Relaxed surfaces of Ag2GeS3 (Cmc21)

Miller indices refer to the conventional cell with roughly a = 11.8 Å, b = 7.0 Å, c = 6.4 Å. A slab's termination, or an adsorbate's site, needn't be the most stable one. Unless it was free, the lattice is the bulk crystal's, which may come from another functional.

A (010) slab with H added as an adsorbate (12 Ag, 6 Ge, 1 H and 18 S atoms, net moment 1 μB), relaxed in r2SCAN+rVV10 with the first 18 atoms held:
37
Lattice="6.4146 0 0 0 11.6789 0 0 0 22.9557" pbc="T T F"
S 1.992 0 5.86
S 2.703 4.045 6.143
S 2.703 7.634 6.143
Ge 0.066 0 6.738
Ag 0.394 3.698 6.809
Ag 0.394 7.981 6.809
S 5.316 1.783 7.067
S 5.316 9.896 7.067
Ge 3.107 5.839 7.285
S 5.5 5.839 7.429
Ag 2.714 1.862 7.462
Ag 2.714 9.817 7.462
Ag 0.064 1.795 9.319
Ag 0.064 9.884 9.319
S 2.226 5.839 9.438
Ge 6.308 5.839 9.545
S 2.515 1.865 9.945
S 2.515 9.814 9.945
S 5.726 3.983 10.513
S 5.759 7.703 10.593
Ge 3.083 0.013 10.923
S 5.4 0.053 10.936
Ag 3.274 4.035 11.087
Ag 3.253 7.674 11.269
Ag 0.715 8.052 12.578
S 2.226 0.076 13.021
Ag 6.041 3.962 13.002
Ge 6.235 0.01 13.089
S 2.156 4.294 13.324
Ge 3.228 6.247 13.439
Ag 3.564 2.329 13.564
Ag 3.315 9.548 13.69
S 5.737 9.778 13.961
S 5.817 1.752 14.292
H 5.814 6.772 14.405
S 2.015 7.675 14.621
S 5.078 5.666 14.654

A (010) slab with H added as an adsorbate (12 Ag, 6 Ge, 1 H and 18 S atoms), relaxed in r2SCAN+rVV10 with the first 18 atoms held:
37
Lattice="6.4146 0 0 0 11.6789 0 0 0 22.9557" pbc="T T F"
S 1.992 0 5.86
S 2.703 4.045 6.143
S 2.703 7.634 6.143
Ge 0.066 0 6.738
Ag 0.394 3.698 6.809
Ag 0.394 7.981 6.809
S 5.316 1.783 7.067
S 5.316 9.896 7.067
Ge 3.107 5.839 7.285
S 5.5 5.839 7.429
Ag 2.714 1.862 7.462
Ag 2.714 9.817 7.462
Ag 0.064 1.795 9.319
Ag 0.064 9.884 9.319
S 2.226 5.839 9.438
Ge 6.308 5.839 9.545
S 2.515 1.865 9.945
S 2.515 9.814 9.945
S 5.733 3.975 10.527
S 5.732 7.704 10.526
Ge 3.061 0 10.904
S 5.396 0 10.963
Ag 3.331 4.132 11.194
Ag 3.33 7.546 11.193
S 2.225 -0.001 13.026
Ag 5.781 4.204 13.048
Ag 5.778 7.461 13.045
Ge 6.249 -0.001 13.102
S 1.972 4.103 13.274
S 1.97 7.568 13.273
Ag 3.487 2.225 13.6
Ag 3.484 9.45 13.596
S 5.787 1.805 14.215
S 5.786 9.868 14.208
Ge 2.741 5.836 14.448
S 4.918 5.835 14.712
H 2.04 5.835 15.804

A (010) slab (12 Ag, 6 Ge and 18 S atoms), relaxed in r2SCAN+rVV10 with the first 18 atoms held:
36
Lattice="6.4146 0 0 0 11.6789 0 0 0 22.9557" pbc="T T F"
S 1.992 0 5.86
S 2.703 4.045 6.143
S 2.703 7.634 6.143
Ge 0.066 0 6.738
Ag 0.394 3.698 6.809
Ag 0.394 7.981 6.809
S 5.316 1.783 7.067
S 5.316 9.896 7.067
Ge 3.107 5.839 7.285
S 5.5 5.839 7.429
Ag 2.714 1.862 7.462
Ag 2.714 9.817 7.462
Ag 0.064 1.795 9.319
Ag 0.064 9.884 9.319
S 2.226 5.839 9.438
Ge 6.308 5.839 9.545
S 2.515 1.865 9.945
S 2.515 9.814 9.945
S 5.724 3.976 10.514
S 5.717 7.707 10.505
Ge 3.101 0 10.908
S 5.434 0.004 11.021
Ag 3.269 4.05 11.138
Ag 3.266 7.636 11.144
Ag 5.934 3.941 12.994
Ag 5.927 7.708 12.978
S 2.295 11.669 13.027
Ge 6.319 11.673 13.172
S 2.118 4.031 13.4
S 2.111 7.593 13.393
Ag 3.599 9.516 13.64
Ag 3.613 2.123 13.659
Ge 3.288 5.814 13.714
S 5.918 1.777 14.332
S 5.911 9.874 14.307
S 5.222 5.828 14.572

A (010) slab (12 Ag, 6 Ge and 18 S atoms), relaxed in HSE06+D4 with the first 18 atoms held:
36
Lattice="6.4146 0 0 0 11.6789 0 0 0 22.9557" pbc="T T F"
S 1.992 0 5.86
S 2.703 4.045 6.143
S 2.703 7.634 6.143
Ge 0.066 0 6.738
Ag 0.394 3.698 6.809
Ag 0.394 7.981 6.809
S 5.316 1.783 7.067
S 5.316 9.896 7.067
Ge 3.107 5.839 7.285
S 5.5 5.839 7.429
Ag 2.714 1.862 7.462
Ag 2.714 9.817 7.462
Ag 0.064 1.795 9.319
Ag 0.064 9.884 9.319
S 2.226 5.839 9.438
Ge 6.308 5.839 9.545
S 2.515 1.865 9.945
S 2.515 9.814 9.945
S 5.764 3.983 10.522
S 5.764 7.696 10.522
Ge 3.124 0 10.878
S 5.446 0 10.995
Ag 3.294 4.05 10.986
Ag 3.294 7.629 10.986
S 2.328 0 12.984
Ag 6.154 4 12.979
Ag 6.154 7.679 12.979
Ge 6.366 0 13.127
S 2.305 4.066 13.342
S 2.305 7.612 13.342
Ag 3.65 2.065 13.709
Ag 3.65 9.614 13.709
Ge 3.416 5.839 13.772
S 5.999 1.801 14.252
S 5.999 9.878 14.252
S 5.358 5.839 14.579

A (010) slab with H added as an adsorbate (12 Ag, 6 Ge, 1 H and 18 S atoms, net moment 1 μB), relaxed in HSE06+D4 with the first 18 atoms held:
37
Lattice="6.4146 0 0 0 11.6789 0 0 0 22.9557" pbc="T T F"
S 1.992 0 5.86
S 2.703 4.045 6.143
S 2.703 7.634 6.143
Ge 0.066 0 6.738
Ag 0.394 3.698 6.809
Ag 0.394 7.981 6.809
S 5.316 1.783 7.067
S 5.316 9.896 7.067
Ge 3.107 5.839 7.285
S 5.5 5.839 7.429
Ag 2.714 1.862 7.462
Ag 2.714 9.817 7.462
Ag 0.064 1.795 9.319
Ag 0.064 9.884 9.319
S 2.226 5.839 9.438
Ge 6.308 5.839 9.545
S 2.515 1.865 9.945
S 2.515 9.814 9.945
S 5.751 3.992 10.513
S 5.772 7.701 10.563
Ge 3.096 0.011 10.891
S 5.403 0.049 10.918
Ag 3.289 4.041 11.001
Ag 3.293 7.651 11.185
Ag 0.697 8.065 12.547
S 2.244 0.079 12.975
Ag 6.175 4.045 12.982
Ge 6.268 0.04 13.052
S 2.267 4.302 13.282
Ge 3.298 6.248 13.423
Ag 3.564 2.265 13.588
Ag 3.379 9.61 13.739
S 5.797 9.826 13.953
S 5.875 1.803 14.213
H 5.839 6.82 14.425
S 2.07 7.692 14.538
S 5.133 5.692 14.635
